Relaxed point defects in Mg2Si2As3P (C2)

Each is one defect in a periodic cell, named by the atoms that it adds and removes. Nearby atoms may have rearranged, and its site needn't be the most stable one. Unless it was free, the lattice is the bulk crystal's, which may come from another functional.

One interstitial H atom (As12HMg8P4Si8, net moment 0.8 μB), relaxed in r2SCAN with the lattice free:
33
Lattice="2.8567 -5.8806 -5.1416 2.8385 5.8664 -5.1353 0.7802 0.0098 20.4841" pbc="T T T"
P 4.283 1.9 -7.691
Mg 4.711 -0.019 -5.95
As 2.848 4.168 -5.103
As 5.038 1.423 -3.764
Si 3.428 -2.998 -3.315
Si 3.258 2.86 -3.197
Si 5.679 -0.06 -2.023
As 3.901 -1.525 -1.543
Mg 1.902 -0.023 -0.74
Mg 4.189 -2.93 0.637
Mg 4.321 2.964 0.643
As 2.372 1.424 1.391
P 4.664 -1.266 2.516
Si 2.855 -0.053 3.146
As 1.039 -1.488 3.631
As 3.282 -4.663 5.058
As 3.188 1.219 5.107
As 5.415 -1.516 6.577
Si 3.641 -0.048 7.04
P 1.817 -1.225 7.658
As 4.106 -4.452 8.809
As 4.267 1.435 8.774
Mg 2.159 -2.898 9.539
Mg 2.275 2.951 9.53
Mg 4.622 -0.062 10.913
H 4.503 2.003 11.456
As 2.595 -1.478 11.688
Si 0.78 -0.039 12.172
Si 3.224 -2.994 13.384
Si 3.03 2.906 13.507
As 3.649 -1.684 15.287
Mg 1.742 -0.025 16.068
P 2.199 1.696 17.904

Ni in place of one Si atom (As18Mg12NiP6Si11, charge -2, atomic moments summing to 1.5 μB), loosely relaxed in r2SCAN:
48
Lattice="-3.222 8.8274 -5.1347 3.222 8.8274 5.1347 5.5766 0 -10.2819" pbc="T T T"
As 3.393 13.129 -11.842
As 3.384 7.241 -11.718
Mg 1.409 8.785 -10.957
As 5.502 9.96 -10.271
Mg 3.721 11.816 -9.654
Mg 3.87 5.789 -9.57
As 1.809 4.34 -8.779
As 1.806 10.234 -8.809
Ni 5.83 2.845 -8.412
Si 6.003 14.64 -8.353
Si 6.003 8.751 -8.31
P 4.206 7.53 -7.682
P 4.19 13.441 -7.719
P 4.158 1.654 -7.568
Si 2.392 8.735 -7.08
Si 2.383 14.635 -7.092
Si 2.346 2.793 -7.042
As 0.572 7.31 -6.601
As 6.622 10.267 -6.6
As 0.601 13.182 -6.584
Mg 4.717 5.821 -5.823
Mg -1.349 8.893 -5.762
Mg 4.646 11.779 -5.828
As 2.79 4.127 -5.122
As 2.804 10.02 -5.141
As 2.787 15.891 -5.132
Mg 0.939 5.86 -4.456
Mg 7.029 8.918 -4.367
Mg 0.891 11.722 -4.417
As 5.025 7.317 -3.683
As -1.079 10.281 -3.597
Si 3.225 2.858 -3.182
Si 3.202 8.74 -3.192
Si 3.224 14.621 -3.189
P 1.406 1.673 -2.586
P 1.399 7.538 -2.594
P 1.374 13.48 -2.603
Si -0.397 2.924 -1.989
Si -0.439 8.732 -1.994
Si -0.462 14.641 -1.924
As 3.689 10.258 -1.455
Mg 1.658 11.746 -0.772
Mg 1.842 5.91 -0.719
As 0.13 4.125 -0.079
As 0.016 15.943 0.004
Mg 4.173 8.836 0.678
As 2.165 13.156 1.359
As 2.217 7.32 1.465

Ni in place of one Si atom (As18Mg12NiP6Si11, atomic moments summing to 1.4 μB), relaxed in r2SCAN:
48
Lattice="-3.222 8.8274 -5.1347 3.222 8.8274 5.1347 5.5766 0 -10.2819" pbc="T T T"
As 3.44 13.111 -11.819
As 3.387 7.244 -11.698
Mg 1.41 8.806 -10.979
As 5.576 15.927 -10.269
As 5.551 10.009 -10.249
Mg 3.725 11.787 -9.594
Mg 3.846 5.826 -9.523
As 1.788 10.229 -8.818
Ni 5.944 2.861 -8.357
Si 6.001 8.749 -8.308
Si 5.996 14.634 -8.336
P 4.208 1.66 -7.693
P 4.209 7.54 -7.665
P 4.165 13.453 -7.718
Si 2.383 2.824 -7.089
Si 2.373 8.739 -7.081
Si 2.354 14.648 -7.086
As 0.579 7.296 -6.599
As 6.583 10.253 -6.598
Mg 4.685 5.814 -5.823
Mg -1.386 8.845 -5.823
Mg 4.609 11.781 -5.844
As 2.802 4.106 -5.144
As 2.757 10.036 -5.144
As 2.792 15.898 -5.138
Mg 0.961 5.867 -4.456
Mg 6.967 8.852 -4.426
Mg 0.903 11.8 -4.433
As 4.984 7.298 -3.692
As 5.041 13.174 -3.677
As -1.063 10.27 -3.64
Si 3.21 2.85 -3.189
Si 3.192 8.762 -3.204
Si 3.24 14.63 -3.2
P 1.392 1.666 -2.582
P 1.356 7.593 -2.607
P 1.408 13.464 -2.576
Si -0.429 2.871 -1.983
Si -0.458 8.764 -1.917
Si -0.41 14.648 -1.937
As 3.764 4.373 -1.467
As 3.77 10.238 -1.466
Mg 1.788 5.931 -0.727
Mg 1.779 11.754 -0.729
As 0.099 4.037 -0.016
Mg 4.178 8.815 0.681
As 2.191 13.174 1.417
As 2.204 7.302 1.46

Ni in place of one Si atom (As18Mg12NiP6Si11, charge +2), relaxed in r2SCAN:
48
Lattice="-3.222 8.8274 -5.1347 3.222 8.8274 5.1347 5.5766 0 -10.2819" pbc="T T T"
As 3.431 13.102 -11.859
As 3.372 7.285 -11.701
Mg 1.385 8.814 -10.966
As 5.598 10.028 -10.229
Mg 3.723 11.74 -9.589
Mg 3.792 5.886 -9.514
As 1.764 10.232 -8.817
Ni 5.96 2.833 -8.338
Si 6.033 8.759 -8.285
Si 6.006 14.615 -8.307
P 4.217 1.737 -7.685
P 4.221 7.565 -7.676
P 4.15 13.444 -7.739
Si 2.361 2.9 -7.095
Si 2.366 8.737 -7.092
Si 2.343 14.647 -7.097
As 0.596 7.262 -6.611
As 6.588 10.237 -6.552
Mg 4.591 11.768 -5.867
Mg 4.664 5.855 -5.832
Mg -1.352 8.81 -5.837
As 2.743 10.036 -5.156
As 2.816 4.132 -5.141
As 2.781 15.88 -5.144
Mg 0.907 11.793 -4.461
Mg 0.964 5.881 -4.443
Mg 7.028 8.836 -4.418
As 5.012 7.317 -3.693
As 5.037 13.178 -3.716
As -1.09 10.253 -3.608
Si 3.193 2.853 -3.195
Si 3.208 8.782 -3.212
Si 3.244 14.616 -3.216
P 1.374 7.606 -2.606
P 1.443 13.407 -2.57
P 1.397 1.655 -2.549
Si -0.347 14.623 -1.973
Si -0.42 2.833 -1.924
Si -0.416 8.767 -1.874
As 3.742 4.371 -1.479
As 3.829 10.228 -1.462
Mg 1.804 5.943 -0.738
Mg 1.865 11.758 -0.669
As 0.013 15.874 0.017
As 0.043 4.062 0.061
Mg 4.197 8.818 0.698
As 2.21 7.274 1.457
As 2.229 13.176 1.5

Ni in place of one Si atom (As18Mg12NiP6Si11, charge +4), relaxed in r2SCAN:
48
Lattice="-3.222 8.8274 -5.1347 3.222 8.8274 5.1347 5.5766 0 -10.2819" pbc="T T T"
As 3.384 7.252 -11.71
Mg 1.387 8.757 -10.952
As 5.561 10.046 -10.262
Mg 3.63 11.738 -9.643
Mg 3.811 5.87 -9.518
As 1.726 10.196 -8.817
Ni 5.983 2.832 -8.345
Si 5.987 8.747 -8.305
Si 6.006 14.616 -8.344
P 4.123 13.458 -7.825
P 4.2 7.546 -7.662
P 4.265 1.753 -7.623
Si 2.363 2.888 -7.108
Si 2.35 8.709 -7.099
Si 2.333 14.652 -7.114
As 6.633 4.342 -6.801
As 0.606 7.208 -6.631
As 6.533 10.22 -6.562
Mg 4.509 11.767 -5.958
Mg -1.313 8.782 -5.902
Mg 4.674 5.893 -5.788
As 2.846 4.135 -5.156
As 2.669 10.013 -5.154
As 2.779 15.854 -5.154
Mg 0.855 11.829 -4.495
Mg 0.965 5.847 -4.449
Mg 7.068 8.861 -4.405
As 5.036 13.11 -3.778
As 5.041 7.369 -3.673
As -1.137 10.194 -3.645
Si 3.166 2.832 -3.21
Si 3.213 8.798 -3.2
Si 3.263 14.594 -3.25
P 1.361 7.621 -2.661
P 1.362 1.648 -2.559
P 1.45 13.398 -2.577
Si -0.476 2.816 -1.961
Si -0.323 14.65 -1.991
Si -0.418 8.756 -1.894
As 3.718 4.388 -1.521
As 3.836 10.221 -1.444
Mg 1.775 5.955 -0.8
Mg 1.859 11.747 -0.678
As 0.076 4.002 0.035
As 0.03 15.903 -0.005
Mg 4.197 8.784 0.693
As 2.163 7.258 1.412
As 2.217 13.167 1.476

Ni in place of one Si atom (As18Mg12NiP6Si11, charge -4), relaxed in r2SCAN:
48
Lattice="-3.222 8.8274 -5.1347 3.222 8.8274 5.1347 5.5766 0 -10.2819" pbc="T T T"
As 3.436 13.119 -11.784
As 3.37 7.294 -11.736
Mg 1.401 8.923 -11.089
As 5.489 9.894 -10.275
As 5.583 4.006 -10.239
Mg 3.814 5.769 -9.631
Mg 3.78 11.824 -9.618
As 1.827 10.235 -8.824
Ni 5.949 2.807 -8.276
Si 5.993 8.698 -8.326
Si 5.996 14.668 -8.345
P 4.139 1.75 -7.73
P 4.2 7.461 -7.691
P 4.213 13.443 -7.658
Si 2.331 2.744 -7.055
Si 2.424 8.717 -7.09
Si 2.386 14.617 -7.04
As 0.57 7.353 -6.574
As 6.626 10.229 -6.643
As 0.626 13.124 -6.518
Mg 4.733 5.759 -5.816
Mg 4.743 11.776 -5.773
Mg -1.309 8.986 -5.672
As 2.778 4.1 -5.119
As 2.916 9.96 -5.138
As 2.806 15.967 -5.14
Mg 0.924 5.831 -4.461
Mg 6.963 8.918 -4.377
Mg 1.053 11.675 -4.358
As 5.025 7.252 -3.659
As 4.975 13.197 -3.603
As -0.955 10.347 -3.535
Si 3.232 2.845 -3.168
Si 3.214 8.671 -3.159
Si 3.211 14.689 -3.184
P 1.401 1.673 -2.569
P 1.38 13.552 -2.6
P 1.444 7.431 -2.546
Si -0.404 2.951 -1.965
Si -0.379 8.702 -2.045
Si -0.474 14.662 -1.85
As 3.614 10.261 -1.452
Mg 1.537 11.752 -0.819
Mg 1.77 5.746 -0.646
As 0.039 16.012 0.035
Mg 4.123 8.849 0.682
As 2.122 13.145 1.332
As 2.212 7.272 1.468

Ni in place of one Si atom (As18Mg12NiP6Si11, charge -3, atomic moments summing to 0.8 μB), loosely relaxed in r2SCAN:
48
Lattice="-3.222 8.8274 -5.1347 3.222 8.8274 5.1347 5.5766 0 -10.2819" pbc="T T T"
As 3.377 7.304 -11.735
As 3.471 13.085 -11.733
Mg 1.4 8.904 -11.045
As 5.507 9.911 -10.252
As 5.592 15.995 -10.254
Mg 3.82 5.769 -9.634
Mg 3.796 11.808 -9.55
As 1.828 10.236 -8.804
As 1.762 4.371 -8.732
Ni 5.957 2.826 -8.284
Si 5.99 8.681 -8.319
Si 6.002 14.674 -8.344
P 4.122 1.729 -7.696
P 4.198 7.452 -7.69
P 4.225 13.456 -7.639
Si 2.423 8.714 -7.081
Si 2.318 2.754 -7.049
Si 2.389 14.623 -7.043
As 0.566 7.361 -6.571
As 6.617 10.223 -6.649
As 0.618 13.139 -6.544
Mg 4.728 5.74 -5.824
Mg 4.744 11.781 -5.77
Mg -1.342 8.972 -5.695
As 2.771 4.1 -5.12
As 2.911 9.974 -5.14
As 2.801 15.961 -5.134
Mg 0.922 5.843 -4.465
Mg 6.939 8.913 -4.383
Mg 1.066 11.708 -4.386
As 5.016 7.247 -3.668
As -0.938 10.361 -3.562
Si 3.223 2.839 -3.171
Si 3.208 8.68 -3.175
Si 3.22 14.695 -3.176
P 1.386 1.668 -2.579
P 1.409 7.475 -2.566
P 1.399 13.537 -2.597
Si -0.423 2.932 -1.993
Si -0.395 8.739 -2.01
Si -0.45 14.642 -1.872
As 3.631 10.242 -1.457
Mg 1.578 11.748 -0.807
Mg 1.773 5.773 -0.685
As 0.025 4.013 -0.014
Mg 4.115 8.828 0.688
As 2.127 13.155 1.333
As 2.199 7.249 1.463

Ni in place of one Si atom (As18Mg12NiP6Si11, charge -1, atomic moments summing to 2 μB), loosely relaxed in r2SCAN:
48
Lattice="-3.222 8.8274 -5.1347 3.222 8.8274 5.1347 5.5766 0 -10.2819" pbc="T T T"
As 3.394 13.174 -11.792
As 3.375 7.274 -11.721
Mg 1.406 8.842 -11.01
As 5.534 9.983 -10.277
Mg 3.806 5.83 -9.574
Mg 3.727 11.795 -9.624
As 1.787 10.235 -8.82
Ni 5.968 2.841 -8.328
Si 6.003 8.747 -8.327
Si 6.003 14.638 -8.335
P 4.165 1.706 -7.692
P 4.201 7.538 -7.699
P 4.181 13.446 -7.716
Si 2.345 2.828 -7.084
Si 2.384 8.736 -7.093
Si 2.368 14.634 -7.084
As 0.581 7.305 -6.603
As 6.593 10.243 -6.605
As 0.58 13.172 -6.588
Mg 4.665 5.842 -5.831
Mg -1.348 8.871 -5.798
Mg 4.629 11.769 -5.837
As 2.785 4.121 -5.141
As 2.794 10.006 -5.141
As 2.796 15.91 -5.146
Mg 0.949 5.868 -4.451
Mg 6.994 8.869 -4.413
Mg 0.928 11.74 -4.421
As 5.016 7.297 -3.685
As 5.005 13.183 -3.673
As -1.031 10.241 -3.623
Si 3.211 2.856 -3.192
Si 3.207 8.729 -3.193
Si 3.217 14.64 -3.199
P 1.391 1.677 -2.576
P 1.408 7.524 -2.563
P 1.385 13.476 -2.589
Si -0.426 2.891 -1.962
Si -0.411 8.726 -1.965
Si -0.431 14.655 -1.924
As 3.732 10.246 -1.465
Mg 1.812 5.856 -0.681
Mg 1.735 11.76 -0.738
As 0.033 4.072 0.003
As 0.025 15.935 0.015
Mg 4.173 8.832 0.682
As 2.187 13.169 1.409
As 2.214 7.305 1.458

Ni in place of one Si atom (As18Mg12NiP6Si11, charge +1, atomic moments summing to 0.7 μB), relaxed in r2SCAN:
48
Lattice="-3.222 8.8274 -5.1347 3.222 8.8274 5.1347 5.5766 0 -10.2819" pbc="T T T"
As 3.419 13.052 -11.85
As 3.381 7.248 -11.707
Mg 1.413 8.779 -10.92
As 5.547 15.867 -10.286
As 5.579 10.008 -10.233
Mg 3.733 11.746 -9.587
Mg 3.831 5.852 -9.52
As 1.831 4.342 -8.816
As 1.787 10.228 -8.789
Ni 5.902 2.844 -8.401
Si 6.021 8.755 -8.281
Si 6.002 14.611 -8.334
P 4.219 7.551 -7.666
P 4.158 13.442 -7.73
P 4.241 1.701 -7.589
Si 2.379 2.866 -7.061
Si 2.373 8.73 -7.064
Si 2.364 14.654 -7.087
As 0.576 7.281 -6.599
As 6.607 10.257 -6.563
Mg 4.612 11.779 -5.85
Mg 4.69 5.845 -5.822
Mg -1.393 8.824 -5.822
As 2.822 4.135 -5.124
As 2.765 10.045 -5.146
As 2.789 15.882 -5.125
Mg 0.905 11.788 -4.469
Mg 0.961 5.877 -4.448
Mg 7.044 8.885 -4.392
As 5.024 7.332 -3.681
As -1.091 10.289 -3.601
Si 3.213 2.857 -3.181
Si 3.207 8.786 -3.201
Si 3.247 14.611 -3.198
P 1.407 1.664 -2.562
P 1.362 7.617 -2.623
P 1.423 13.419 -2.591
Si -0.409 2.867 -1.978
Si -0.392 14.604 -1.997
Si -0.449 8.764 -1.893
As 3.754 4.392 -1.475
As 3.803 10.238 -1.45
Mg 1.794 5.967 -0.753
Mg 1.811 11.743 -0.716
As 0.099 4.079 -0.017
Mg 4.195 8.816 0.699
As 2.21 13.169 1.427
As 2.206 7.296 1.452

Ni in place of one Si atom (As18Mg12NiP6Si11, charge +3, atomic moments summing to 0.5 μB), relaxed in r2SCAN:
48
Lattice="-3.222 8.8274 -5.1347 3.222 8.8274 5.1347 5.5766 0 -10.2819" pbc="T T T"
As 3.424 13.117 -11.877
As 3.374 7.275 -11.694
Mg 1.383 8.792 -10.946
As 5.587 10.034 -10.233
Mg 3.693 11.738 -9.591
Mg 3.795 5.881 -9.508
As 1.755 10.217 -8.806
Ni 5.966 2.825 -8.33
Si 6.015 8.749 -8.284
Si 6.005 14.617 -8.31
P 4.138 13.453 -7.76
P 4.228 1.735 -7.654
P 4.214 7.554 -7.659
Si 2.354 2.887 -7.09
Si 2.359 8.721 -7.085
Si 2.334 14.647 -7.092
As 0.6 7.237 -6.609
As 6.56 10.226 -6.544
Mg -1.34 8.793 -5.86
Mg 4.553 11.766 -5.895
Mg 4.663 5.859 -5.807
As 2.826 4.123 -5.138
As 2.713 10.02 -5.144
As 2.779 15.867 -5.136
Mg 0.889 11.801 -4.469
Mg 0.967 5.864 -4.439
Mg 7.034 8.834 -4.404
As 5.017 7.327 -3.677
As 5.034 13.144 -3.732
As -1.114 10.223 -3.61
Si 3.186 2.841 -3.188
Si 3.21 8.782 -3.195
Si 3.249 14.605 -3.22
P 1.367 7.608 -2.622
P 1.444 13.398 -2.563
P 1.381 1.653 -2.543
Si -0.34 14.628 -1.97
Si -0.448 2.823 -1.934
Si -0.415 8.758 -1.869
As 3.727 4.377 -1.482
As 3.826 10.216 -1.44
Mg 1.784 5.945 -0.757
Mg 1.867 11.755 -0.66
As 0.018 15.883 0.017
As 0.048 4.028 0.062
Mg 4.193 8.799 0.711
As 2.187 7.258 1.447
As 2.223 13.175 1.5

One Si vacancy (As24Mg16P8Si15), relaxed in r2SCAN:
63
Lattice="0 -11.7698 0 -9.2323 5.8849 -5.1285 14.8089 -11.7698 -5.1534" pbc="T T T"
Mg 3.765 -5.84 -9.596
Mg 3.607 -11.649 -9.522
As 7.634 -10.585 -8.968
As 7.804 -16.209 -8.796
As 1.799 -13.354 -8.825
As 1.805 -7.41 -8.816
As 5.946 -14.63 -8.411
Si 6.011 -8.96 -8.373
Si 0.009 -11.87 -8.321
P 10.271 -12.985 -7.662
P 4.189 -10.092 -7.654
P -1.847 -1.269 -7.686
P 4.207 -16.02 -7.633
Si 8.397 -17.758 -7.106
Si 8.372 -11.872 -7.096
Si 2.364 -8.884 -7.056
Si 2.392 -3.044 -7.067
Si -3.685 -0.08 -7.012
As 0.567 -4.457 -6.65
As 0.585 -10.367 -6.603
As 6.634 -7.474 -6.642
As 6.662 -13.347 -6.447
Mg 10.68 -20.619 -5.898
Mg -1.416 -8.855 -5.893
Mg 10.683 -14.735 -5.842
Mg 4.654 -11.809 -5.798
Mg 4.685 -5.94 -5.792
Mg -1.39 -2.939 -5.813
As 8.851 -16.506 -5.151
As 8.815 -10.554 -5.185
As 2.777 -13.531 -5.127
As 2.804 -7.622 -5.116
As -3.255 -4.671 -5.148
As -3.225 1.215 -5.095
Mg 0.921 -5.877 -4.513
Mg -5.193 2.84 -4.487
Mg 7.029 -14.8 -4.356
Mg 0.968 -11.747 -4.407
Mg 6.986 -8.837 -4.438
Mg -5.025 -2.89 -4.392
As -1.027 -7.427 -3.808
As 5.018 -10.353 -3.677
As -1.011 -1.507 -3.652
As 5.008 -4.493 -3.634
Si -2.787 -6.006 -3.269
Si 9.23 -11.844 -3.245
Si 3.226 -8.923 -3.183
Si 3.204 -3.043 -3.188
Si -2.719 0.034 -3.106
P 7.409 -13.014 -2.59
P 1.378 -10.021 -2.576
P -4.629 -7.196 -2.638
P 1.383 -4.254 -2.577
Si 5.576 -11.848 -1.953
Si -0.399 -3.024 -1.956
Si -0.238 -8.545 -1.863
As 3.764 -13.291 -1.474
As -2.157 -4.543 -1.496
As -2.016 -10.184 -1.41
As 3.725 -7.419 -1.437
Mg 1.421 -6.229 -0.879
Mg 1.801 -11.713 -0.715
As -0.002 -1.764 -0.002
